Relaxed structures: Fm-3m KBr(100) on R-3m RbLaSe2(10-14)

2 cells of KBr(100) on 1 of RbLaSe2(10-14), with [011] along [1-210]; the film is strained by +1.6% and −4.0% in the plane and +0.4% along its normal. The learned potential PET-MAD placed the film on the substrate, for up to three pairs of terminations. DFT then relaxed up to 6 Å on each side of the interface, with the rest of the substrate held and the rest of the film rigid, and the same atoms of each slab alone.

The interface (12 Br, 12 K, 6 La, 6 Rb and 12 Se atoms), relaxed in r2SCAN+rVV10:
48
Lattice="4.4428 0 0 0 9.4079 0 0 0 50.4" pbc="T T F"
Se 0 1.649 7.237
Rb 2.224 8.343 7.316
La 2.22 3.541 7.617
Se 4.439 5.635 7.624
Se 2.219 3.689 10.521
Rb 4.442 1.017 10.622
La 4.44 5.773 10.612
Se 2.215 7.802 10.81
Se 0 5.765 13.652
Rb 2.221 3.114 13.847
La 2.221 7.818 13.847
Se 0 0.463 14.042
Se 2.221 7.863 16.878
La 0 0.508 17.072
Rb 0 5.212 17.072
Se 2.221 2.561 17.267
Se 0.001 0.532 20.1
Rb 2.225 7.281 20.249
La 2.223 2.568 20.304
Se 0.002 4.618 20.463
Se 2.223 2.671 23.363
La 0.002 4.765 23.434
Rb 0.004 9.384 23.487
Se 2.224 6.721 23.593
K 2.222 2.28 26.681
Br 0.001 4.636 26.653
K 2.221 7.041 26.774
Br 0 9.381 26.875
Br 2.237 2.339 30.018
K 0.016 4.669 30.011
Br 2.237 7.011 30.053
K 0.017 9.385 30.058
K 2.23 2.326 33.307
Br 0.008 4.678 33.307
K 2.23 7.03 33.307
Br 0.008 9.383 33.307
Br 2.23 2.326 36.593
K 0.008 4.678 36.593
Br 2.23 7.03 36.593
K 0.008 9.383 36.593
K 2.237 2.332 39.878
Br 0.013 4.683 39.867
K 2.237 7.036 39.878
Br 0.013 9.387 39.867
K 0.013 4.681 43.134
K 0.013 9.384 43.134
Br 2.233 2.33 43.162
Br 2.233 7.034 43.162

The strained slab of Fm-3m KBr(100) alone (12 Br and 12 K atoms), relaxed in r2SCAN+rVV10:
24
Lattice="4.4428 0 0 0 9.4079 0 0 0 30.24" pbc="T T F"
K 2.228 2.333 6.944
Br 0.007 4.687 6.92
K 2.231 7.04 6.94
Br 0.008 9.391 6.908
Br 2.231 2.338 10.209
K 0.004 4.691 10.194
Br 2.231 7.04 10.206
K 0.011 9.392 10.189
K 2.228 2.33 13.477
Br 0.006 4.682 13.477
K 2.228 7.034 13.477
Br 0.006 9.386 13.477
Br 2.228 2.33 16.763
K 0.006 4.682 16.763
Br 2.228 7.034 16.763
K 0.006 9.386 16.763
K 2.235 2.335 20.048
Br 0.011 4.687 20.037
K 2.235 7.039 20.048
Br 0.011 9.391 20.037
Br 2.231 2.333 23.332
K 0.01 4.684 23.304
Br 2.231 7.037 23.332
K 0.01 9.388 23.304
